Relaxed surfaces of Ca2As3 (P2/c)

Miller indices refer to the conventional cell with roughly a = 12.0 Å, b = 5.8 Å, c = 18.1 Å, beta = 130.5°. A slab's termination, or an adsorbate's site, needn't be the most stable one. Unless it was free, the lattice is the bulk crystal's, which may come from another functional.

A (10-2) slab (48 As and 32 Ca atoms), relaxed in r2SCAN with the first 40 atoms held:
80
Lattice="5.825 0 0 0 18.4205 0 0 0 32.226" pbc="T T F"
As 2.302 6.509 12.029
As 3.523 15.719 12.029
Ca 1.523 3.578 12.102
Ca 4.302 12.788 12.102
As 4.528 4.172 12.865
As 1.297 13.382 12.865
Ca 5.271 7.081 13.123
Ca 0.554 16.291 13.123
As 1.297 0.78 13.381
As 4.528 9.99 13.381
Ca 4.302 1.374 14.144
Ca 1.523 10.585 14.144
As 2.302 7.653 14.217
As 3.523 16.864 14.217
As 0.282 4.193 14.792
As 5.543 13.403 14.792
Ca 3.183 5 15.438
Ca 2.642 14.21 15.438
As 0.577 6.488 15.752
As 5.248 15.698 15.752
Ca 4.399 8.697 16.474
Ca 1.426 17.907 16.474
As 2.66 2.267 16.646
As 3.165 11.478 16.646
As 4.252 0.412 17.074
As 1.573 9.622 17.074
Ca 5.614 3.095 17.605
Ca 0.211 12.305 17.605
As 4.252 5.778 18.137
As 1.573 14.988 18.137
As 2.66 3.922 18.564
As 3.165 13.133 18.564
Ca 1.426 6.703 18.736
Ca 4.399 15.913 18.736
As 5.248 8.913 19.459
As 0.577 18.123 19.459
Ca 3.183 1.19 19.773
Ca 2.642 10.4 19.773
As 0.282 1.997 20.419
As 5.543 11.207 20.419
As 3.021 0.984 7.54
As 2.804 10.194 7.54
Ca 1.458 7.387 7.837
Ca 4.367 16.597 7.837
As 4.258 8.223 8.123
As 1.567 17.433 8.123
Ca 0.184 1.762 8.554
Ca 5.641 10.972 8.554
As 1.389 4.538 9.07
As 4.436 13.749 9.07
As 3.024 2.657 9.424
As 2.801 11.867 9.424
Ca 4.309 5.39 9.877
Ca 1.516 14.6 9.877
As 0.544 7.667 10.556
As 5.282 16.877 10.556
Ca 3.201 9.174 10.784
Ca 2.624 18.385 10.784
As 5.531 0.776 11.449
As 0.294 9.986 11.449
Ca 4.315 4.835 21.088
As 3.615 7.803 21.095
Ca 1.51 14.045 21.088
As 2.211 17.013 21.095
As 1.305 5.416 21.878
As 4.52 14.626 21.878
Ca 0.658 8.378 22.191
Ca 5.168 17.588 22.191
As 4.508 2.048 22.316
As 1.317 11.259 22.316
Ca 1.502 2.614 22.957
Ca 4.323 11.824 22.957
As 3.705 8.849 23.332
As 2.12 18.059 23.332
As 5.574 5.274 23.903
As 0.251 14.484 23.903
Ca 2.641 6.353 24.324
Ca 3.184 15.563 24.324
As 5.376 7.531 24.831
As 0.449 16.741 24.831

A (10-1) slab (24 As and 16 Ca atoms), relaxed in r2SCAN:
40
Lattice="5.825 0 0 0 13.7668 0 0 0 27.3114" pbc="T T F"
As 5.685 11.379 7.433
Ca 2.749 10.576 7.727
As 5.288 9.044 8.169
As 1.254 12.765 8.99
As 4.272 5.782 9.33
Ca 4.269 13.51 9.294
Ca 1.341 6.842 9.488
As 3.597 9.062 10.157
As 2.707 2.142 10.315
Ca 0.559 10.305 10.63
Ca 5.593 3.409 10.675
As 2.742 4.576 10.818
As 3.519 11.356 11.123
As 4.217 1.016 11.996
Ca 1.404 13.723 12.121
Ca 4.31 6.917 12.18
As 1.32 7.914 12.359
As 5.257 11.512 13.038
Ca 3.193 3.346 13.532
As 0.289 4.402 13.514
As 5.536 9.151 13.797
Ca 2.632 10.208 13.779
As 0.568 2.042 14.273
As 4.505 5.639 14.953
Ca 1.515 6.637 15.132
Ca 4.421 13.598 15.19
As 1.608 12.538 15.316
As 2.306 2.198 16.188
As 3.083 8.977 16.493
Ca 0.233 10.145 16.636
Ca 5.266 3.249 16.681
As 3.118 11.412 16.996
As 2.228 4.492 17.155
Ca 4.484 6.711 17.823
Ca 1.556 0.043 18.017
As 1.553 7.771 17.982
As 4.571 0.789 18.322
As 0.537 4.509 19.142
Ca 3.076 2.977 19.584
As 0.14 2.175 19.878

A (10-2) slab (48 As and 32 Ca atoms), relaxed in r2SCAN with the first 42 atoms held:
80
Lattice="5.825 0 0 0 18.4205 0 0 0 32.9488" pbc="T T F"
As 5.543 8.731 12.177
As 0.282 17.941 12.177
Ca 4.302 2.34 12.825
As 3.523 5.271 12.752
Ca 1.523 11.55 12.825
As 2.302 14.481 12.752
As 1.297 2.934 13.588
As 4.528 12.144 13.588
Ca 0.554 5.843 13.846
Ca 5.271 15.053 13.846
As 1.297 8.752 14.104
As 4.528 17.963 14.104
Ca 1.523 0.136 14.867
As 3.523 6.415 14.94
Ca 4.302 9.347 14.867
As 2.302 15.626 14.94
As 5.543 2.955 15.515
As 0.282 12.165 15.515
Ca 2.642 3.762 16.161
Ca 3.183 12.972 16.161
As 5.248 5.25 16.474
As 0.577 14.46 16.474
Ca 1.426 7.459 17.197
Ca 4.399 16.67 17.197
As 3.165 1.029 17.369
As 2.66 10.24 17.369
As 4.252 8.384 17.796
As 1.573 17.594 17.796
Ca 0.211 1.857 18.328
Ca 5.614 11.067 18.328
As 1.573 4.54 18.86
As 4.252 13.75 18.86
As 3.165 2.684 19.287
As 2.66 11.895 19.287
Ca 4.399 5.465 19.459
Ca 1.426 14.675 19.459
As 0.577 7.675 20.182
As 5.248 16.885 20.182
Ca 3.183 9.162 20.495
Ca 2.642 18.372 20.495
As 5.543 0.759 21.141
As 0.282 9.969 21.141
As 5.621 3.414 8.014
As 3.139 9.067 8.326
As 2.821 18.209 8.275
Ca 4.575 6.234 8.399
Ca 1.46 15.382 8.553
As 1.724 7.081 8.751
As 4.249 16.218 8.836
Ca 5.649 0.578 9.164
Ca 0.258 9.788 9.289
As 1.404 12.559 9.801
As 4.298 3.316 9.949
As 2.708 1.342 10.222
As 3.06 10.695 10.228
Ca 1.462 4.246 10.448
Ca 4.32 13.392 10.594
As 5.281 6.437 11.261
As 0.546 15.636 11.277
Ca 2.645 7.942 11.486
Ca 3.208 17.127 11.523
Ca 1.305 3.508 21.67
As 2.192 6.493 21.834
Ca 4.328 12.798 21.804
As 3.62 15.777 21.826
As 4.297 4.104 22.371
As 1.317 13.387 22.596
Ca 0.666 16.356 22.92
As 1.333 0.815 23.048
Ca 5.19 7.047 23.027
As 4.54 9.973 23.043
Ca 4.352 1.414 23.713
Ca 1.542 10.57 23.664
As 2.222 7.674 23.978
As 3.72 16.824 24.063
As 5.339 4.266 24.594
As 5.586 13.228 24.619
Ca 2.469 4.936 24.659
Ca 2.647 14.323 25.041
As 5.384 15.484 25.554

A (001) slab (24 As and 16 Ca atoms), relaxed in r2SCAN with the first 14 atoms held:
40
Lattice="5.825 0 0 0 11.9966 0 0 0 27.7424" pbc="T T F"
Ca 5.614 2.938 12.047
Ca 3.183 5.823 12.03
Ca 5.271 8.936 12.047
Ca 3.183 0.052 12.063
As 0.282 0.106 13.096
As 2.302 8.499 13.201
As 2.66 2.771 13.302
As 0.577 6.578 13.35
As 4.252 4.324 14.405
As 4.528 10.677 14.392
Ca 1.523 10.502 15.343
Ca 1.426 4.491 15.494
Ca 4.399 7.506 15.481
Ca 4.302 1.495 15.633
As 1.77 4.161 7.842
As 1.769 10.019 7.977
Ca 4.666 4.328 8.472
Ca 1.49 1.221 8.56
Ca 1.655 7.104 8.723
Ca 4.605 10.191 8.667
As 4.57 7.224 9.617
As 4.214 1.614 9.672
As 2.449 3.417 10.185
As 2.145 9.663 10.472
As 0.42 11.48 10.75
As 0.247 5.792 10.991
As 1.597 7.656 15.968
As 1.274 1.33 16.604
As 3.176 9.262 17.475
As 5.352 5.537 17.579
As 3.596 3.646 17.731
As 5.545 11.89 17.989
Ca 0.077 8.844 18.931
Ca 0.651 3.165 18.965
Ca 2.609 11.971 19
Ca 3.108 6.198 19.442
As 0.2 6.012 19.857
As 2.942 9.133 19.855
As 3.594 2.775 19.995
As 5.225 0.82 20.221

A (100) slab (48 As and 32 Ca atoms), relaxed in r2SCAN:
80
Lattice="5.825 0 0 0 18.0989 0 0 0 33.2673" pbc="T T F"
Ca 5.765 13.48 8.04
As 2.822 12.8 8.124
As 3.349 3.714 8.408
As 0.306 7.193 8.84
Ca 4.333 1.008 8.916
Ca 1.782 10 8.898
As 5.595 16.294 8.898
As 4.739 9.228 9.14
As 1.301 0.117 9.19
Ca 3.272 6.439 9.565
Ca 2.644 15.511 9.604
As 1.579 12.713 10.3
As 4.397 3.685 10.503
Ca 1.475 2.964 10.941
As 0.587 5.934 10.961
Ca 4.36 11.95 10.981
As 5.236 15.017 11.05
As 3.557 0.647 11.744
As 2.355 9.589 11.723
Ca 5.324 8.441 11.984
Ca 0.579 17.512 12.062
As 3.51 16.365 12.425
As 2.364 7.262 12.483
As 0.603 10.942 13.038
As 5.324 1.923 13.142
Ca 4.455 4.932 13.243
Ca 1.421 13.977 13.184
As 4.253 13.217 14.013
As 1.6 4.177 14.081
Ca 2.647 1.393 14.493
Ca 3.191 10.427 14.465
As 4.499 7.722 14.879
As 1.311 16.814 14.914
As 0.253 9.65 15.145
As 5.55 0.606 15.249
Ca 1.513 6.921 15.414
Ca 4.301 15.982 15.386
As 2.661 13.364 15.911
As 3.184 4.346 15.978
Ca 5.612 12.32 16.61
Ca 0.213 3.259 16.658
As 2.641 11.233 17.29
As 3.164 2.215 17.356
Ca 4.312 8.658 17.853
Ca 1.524 17.696 17.881
As 0.275 14.973 18.018
As 5.572 5.929 18.123
As 1.326 7.857 18.389
As 4.514 16.864 18.353
Ca 2.634 5.152 18.802
Ca 3.178 14.186 18.775
As 4.225 11.402 19.187
As 1.572 2.362 19.255
Ca 1.37 10.647 20.024
Ca 4.404 1.602 20.083
As 0.501 13.656 20.126
As 5.222 4.637 20.23
As 3.461 8.317 20.784
As 2.315 17.313 20.842
Ca 5.246 16.166 21.205
Ca 0.501 7.138 21.283
As 3.47 5.99 21.544
As 2.268 14.932 21.524
As 0.589 0.562 22.217
Ca 1.465 3.629 22.286
As 5.238 9.645 22.306
Ca 4.35 12.615 22.326
As 1.428 11.894 22.764
As 4.246 2.866 22.967
Ca 3.181 0.068 23.663
Ca 2.553 9.14 23.702
As 1.086 6.351 24.127
As 4.524 15.462 24.077
Ca 4.043 5.578 24.37
As 5.519 8.386 24.428
Ca 1.492 14.571 24.352
As 0.23 17.384 24.369
As 2.476 11.865 24.859
As 3.003 2.779 25.144
Ca 0.06 2.099 25.227

A (20-3) slab (48 As and 32 Ca atoms), relaxed in r2SCAN with the first 25 atoms held:
80
Lattice="5.825 0 0 0 30.2286 0 0 0 26.917" pbc="T T F"
As 1.573 7.996 11.404
As 0.282 19.298 11.398
As 1.297 22.976 11.733
As 3.165 11.791 11.787
As 3.523 26.702 11.991
As 2.302 16.164 12.973
As 2.66 0.846 13.177
As 4.528 19.89 13.232
As 4.252 4.641 13.56
As 5.543 23.567 13.567
Ca 5.614 1.92 13.848
Ca 2.642 9.54 13.751
Ca 5.271 17.035 13.848
Ca 1.523 20.683 13.784
As 5.248 26.043 13.803
Ca 1.426 28.368 13.838
Ca 1.426 5.701 13.858
As 5.248 8.026 13.893
Ca 1.523 13.386 13.912
Ca 2.642 24.53 13.944
As 5.543 10.502 14.129
As 4.252 29.429 14.136
As 2.66 2.995 14.518
As 4.528 14.18 14.464
As 2.302 17.906 14.723
As 2.8 18.216 7.594
As 2.63 3.221 7.669
As 4.225 22.053 8.148
Ca 5.57 19.284 8.343
As 5.305 25.567 8.333
Ca 5.524 3.871 8.426
As 3.979 1.283 8.511
Ca 2.804 27.201 8.526
As 5.707 27.998 8.547
Ca 1.157 0.689 8.61
Ca 1.465 15.673 8.735
Ca 1.3 22.942 8.681
As 4.262 16.538 8.779
As 2.685 20.308 9
As 2.436 5.157 9.177
As 3.581 24.922 10.223
As 3.087 9.707 10.405
As 1.25 28.683 10.565
As 1.449 13.421 10.794
Ca 3.211 18.259 11.029
Ca 4.281 29.584 10.992
As 0.53 2.191 11.07
Ca 3.339 3.022 11.103
As 0.718 4.671 11.051
Ca 0.243 10.664 11.055
Ca 0.547 25.812 11.107
Ca 4.312 6.903 11.207
Ca 4.342 14.46 11.226
As 0.532 16.819 11.227
Ca 4.276 22.099 11.179
As 3.598 7.468 15.791
As 1.306 11.141 15.945
As 3.16 22.393 15.909
Ca 4.525 19.809 16.295
As 1.678 26.174 16.328
As 5.78 29.579 16.273
Ca 2.927 0.708 16.443
Ca 4.301 11.814 16.355
As 0.15 14.813 16.45
Ca 3.073 15.732 16.474
Ca 4.506 26.901 16.484
Ca 4.248 4.608 16.648
As 0.536 17.26 16.622
Ca 0.31 23.411 16.646
Ca 0.632 8.356 16.655
As 1.606 20.691 16.82
As 5.779 1.72 16.856
As 1.24 5.452 17.205
As 3.087 24.4 17.401
As 3.685 9.111 17.633
As 4.228 2.27 18.663
Ca 1.302 3.15 18.948
As 5.516 5.864 19.206
Ca 2.594 7.024 19.293
As 5.355 8.286 19.456

A (10-3) slab (96 As and 64 Ca atoms), relaxed in r2SCAN with the first 64 atoms held:
160
Lattice="11.6501 0 0 0 27.8737 0 0 0 26.8684" pbc="T T F"
Ca 4.302 27.534 11.341
Ca 10.127 27.534 11.341
As 3.165 8.341 11.646
As 8.99 8.341 11.646
As 2.302 21.992 11.692
As 8.127 21.992 11.692
As 4.528 24.474 11.652
As 10.353 24.474 11.652
As 1.573 10.235 11.839
As 7.398 10.235 11.839
Ca 2.642 5.365 11.912
Ca 8.467 5.365 11.912
Ca 3.183 19.087 11.995
Ca 9.008 19.087 11.995
As 4.252 14.217 12.068
As 10.077 14.217 12.068
As 3.523 2.46 12.214
As 9.348 2.46 12.214
As 2.66 16.111 12.26
As 8.485 16.111 12.26
As 1.297 27.852 12.254
As 7.122 27.852 12.254
Ca 1.523 24.792 12.565
Ca 7.348 24.792 12.565
Ca 4.399 10.918 12.703
Ca 10.224 10.918 12.703
As 5.543 5.921 12.783
As 11.368 5.921 12.783
As 0.577 20.395 12.77
As 6.402 20.395 12.77
Ca 0.554 2.65 13.434
Ca 6.379 2.65 13.434
Ca 5.614 16.586 13.434
Ca 11.439 16.586 13.434
As 0.577 12.778 14.098
As 6.402 12.778 14.098
As 5.543 27.252 14.085
As 11.368 27.252 14.085
Ca 4.399 22.255 14.165
Ca 10.224 22.255 14.165
Ca 1.523 8.381 14.303
Ca 7.348 8.381 14.303
As 1.297 5.321 14.614
As 7.122 5.321 14.614
As 2.66 17.062 14.608
As 8.485 17.062 14.608
As 3.523 2.84 14.654
As 9.348 2.84 14.654
As 4.252 18.956 14.801
As 10.077 18.956 14.801
Ca 3.183 14.086 14.874
Ca 9.008 14.086 14.874
As 1.573 22.938 15.03
As 7.398 22.938 15.03
Ca 2.642 27.808 14.957
Ca 8.467 27.808 14.957
As 4.528 8.699 15.216
As 10.353 8.699 15.216
As 2.302 11.181 15.176
As 8.127 11.181 15.176
As 3.165 24.832 15.222
As 8.99 24.832 15.222
Ca 4.302 5.639 15.527
Ca 10.127 5.639 15.527
Ca 5.904 13.105 7.443
Ca 0.089 27.301 7.919
As 8.846 13.33 8.046
As 5.323 10.364 8.146
As 0.653 23.443 8.154
As 6.459 23.401 8.184
As 11.029 10.324 8.29
As 3.06 13.415 8.253
As 8.881 27.689 8.47
Ca 4.332 4.755 8.55
Ca 10.158 4.774 8.562
As 2.859 27.747 8.622
As 7.505 15.316 8.717
Ca 1.782 18.573 8.696
Ca 7.602 18.668 8.695
As 4.35 1.717 8.937
As 10.289 1.768 8.877
Ca 8.165 10.377 8.928
As 1.732 15.382 8.901
Ca 2.492 10.468 8.964
Ca 9.028 24.646 9.033
Ca 3.327 24.686 8.963
As 1.51 5.425 9.076
As 7.341 5.436 9.075
As 3 7.422 9.227
As 8.85 7.43 9.238
As 10.539 18.849 9.249
As 4.716 18.913 9.249
As 2.284 21.72 9.212
As 8.1 21.707 9.219
As 10.734 12.344 9.368
Ca 10.379 15.761 9.555
Ca 4.52 15.86 9.665
Ca 7.31 1.959 9.807
As 6.15 25.18 9.824
Ca 1.532 2.256 9.877
As 4.869 12.069 9.915
As 0.37 25.137 9.881
Ca 5.926 7.952 10.281
Ca 11.068 21.749 10.279
Ca 5.24 21.789 10.317
Ca 0.147 7.93 10.37
As 5.286 4.037 11.173
As 11.087 4.045 11.192
Ca 1.508 13.479 11.193
Ca 7.278 13.503 11.209
As 0.32 18.461 11.224
As 6.142 18.47 11.215
As 6.145 14.712 15.645
As 5.262 1.255 15.677
As 11.111 1.263 15.695
As 0.317 14.703 15.654
Ca 1.453 19.67 15.659
Ca 7.333 19.694 15.675
Ca 5.972 25.243 16.498
Ca 5.243 11.424 16.59
Ca 11.065 11.384 16.551
Ca 0.101 25.221 16.588
Ca 7.357 3.043 16.991
As 0.325 7.993 17.044
As 6.195 8.036 16.987
As 10.694 21.104 16.953
Ca 1.485 3.34 17.062
Ca 10.345 17.313 17.203
Ca 4.554 17.412 17.313
As 4.909 20.829 17.5
As 2.275 11.466 17.649
As 4.713 14.324 17.619
As 10.541 14.26 17.62
As 3.025 25.743 17.63
As 8.825 25.751 17.642
As 8.109 11.452 17.657
Ca 3.203 8.527 17.835
As 1.516 27.737 17.794
As 7.335 27.748 17.792
As 10.175 3.583 17.931
Ca 9.152 8.487 17.905
Ca 8.318 22.704 17.905
Ca 2.34 22.796 17.941
As 4.464 3.532 17.992
As 7.557 17.791 17.967
As 8.684 5.426 18.246
Ca 1.777 14.505 18.173
Ca 7.607 14.6 18.172
As 1.68 17.857 18.151
Ca 4.333 0.526 18.306
Ca 10.157 0.544 18.318
As 3.056 5.484 18.398
As 8.885 19.758 18.616
As 5.204 22.849 18.578
As 6.478 9.73 18.714
As 0.634 9.772 18.684
As 11.148 22.809 18.722
As 3.021 19.843 18.822
Ca 5.914 5.872 18.95
Ca 0.079 20.068 19.425
